Relaxed structures from a DFT study of the reaction O-MoO2Cl* + H2O → O-MoO2(OH)* + HCl (co-reactant's ligand exchange; following O-H* + MoO2Cl2 → O-MoO2Cl* + HCl; the grafted Mo is bonded to one O and one OH of the surface) on amorphous InGaZnO4 with 6.9 OH per nm²

They can include metastable forms and reference structures, such as a clean host or a free molecule. Learned potentials proposed many of the starting structures, and made any amorphous part.

A slab (Ga12H14In12MoO58Zn12), relaxed in r2SCAN+rVV10 with the first 49 atoms held:
109
Lattice="10.829 0 0 0.3179 10.7511 0 0 0 27.5" pbc="T T F"
H 6.159 1.301 6.038
H 9.985 6.903 6
O 6.706 1.677 6.732
H 1.832 8.44 6.737
O 10.09 6.826 6.95
O 8.868 9.608 7.05
H 6.772 5.285 7.134
O 2.513 8.651 7.381
H 3.297 10.146 7.561
Zn 3.717 7.121 7.902
Zn 6.086 3.032 8.03
O 6.423 4.947 7.963
O 2.601 5.678 8.016
In 7.698 0.346 8.124
Zn 0.766 6.134 8.088
Ga 9.493 8.29 8.071
O 3.888 10.652 8.162
O 5.386 7.717 8.442
O 4.489 2.702 9.114
O 0.259 7.92 9.051
O 1.716 3.176 9.243
Zn 1.709 9.127 9.236
Ga 4.83 9.322 9.173
O 7.258 2.042 9.269
In 2.622 1.39 9.402
H 9.552 5.044 9.396
O 10.501 5.272 9.447
O 8.415 7.617 9.45
O 6.345 10.305 9.376
In 3.377 4.463 9.578
In 6.727 6.307 9.645
O 9.246 10.39 9.787
O 0.994 0.127 9.881
O 3.435 8.628 10.243
In 5.629 1.426 10.6
O 8.09 4.944 10.619
O 4.987 5.459 10.582
Ga 10.218 0.599 10.681
O 9.913 2.411 10.734
Zn 8.079 2.971 10.749
In 10.23 7.105 10.838
In 7.68 9.351 10.783
In 0.573 3.853 10.89
O 3.678 0.929 11.12
O 2.184 5.177 11.183
Zn 4.381 7.154 11.381
O 6.286 7.765 11.385
O 6.467 2.804 11.964
Zn 2.419 8.978 11.968
O 0.566 8.509 11.87
O 6.621 0.097 11.969
O 1.533 2.349 12.144
O 10.399 5.543 12.214
Zn 5.668 4.567 12.282
Ga 8.673 4.994 12.431
O 8.768 8.316 12.43
O 9.962 0.347 12.519
Ga 2.89 1.179 12.866
O 3.291 7.313 12.904
Ga 7.109 7.555 13.075
Ga 10.271 9.337 13.066
O 8.907 3.321 13.19
O 7.179 5.73 13.225
In 2.297 5.429 13.28
O 3.04 10.095 13.342
In 10.74 2.177 13.465
In 6.507 1.255 13.608
O 4.216 4.541 13.586
O 4.428 1.635 13.897
O 6.008 8.623 14.08
Zn 4.083 8.496 14.24
O 1.599 1.334 14.507
O 0.96 4.064 14.541
Ga 4.705 3.247 14.759
O 1.284 6.596 14.815
O 10.785 9.622 14.805
O 6.576 2.964 14.997
Ga 8.375 3.358 14.983
Zn 1.861 10.273 15.078
O 7.37 0.086 15.154
H 1.808 7.292 15.269
O 9.691 2.111 15.421
O 8.366 7.942 15.415
Ga 7.018 9.192 15.503
O 9.092 4.931 15.569
O 4.818 6.599 15.697
Zn 9.2 0.329 15.789
Ga 0.196 5.355 15.751
O 2.802 8.714 15.759
In 1.568 2.61 16.111
O 3.65 3.181 16.289
Zn 10.298 8.466 16.273
Ga 8.495 6.43 16.448
H 3.189 8.712 16.644
O 10.278 6.703 16.947
O 5.943 8.775 16.949
H 3.856 3.876 16.954
O 1.29 0.82 17.178
O 0.934 4.311 17.196
Mo 5.251 6.572 17.347
O 9.892 10.039 17.38
O 7.051 6.244 17.542
H 5.938 9.349 17.719
H 10.703 10.457 17.711
H 1.925 0.679 17.887
O 4.538 5.13 17.948
H 0.436 4.325 18.018
O 4.19 7.765 18.45
H 3.583 7.282 19.022
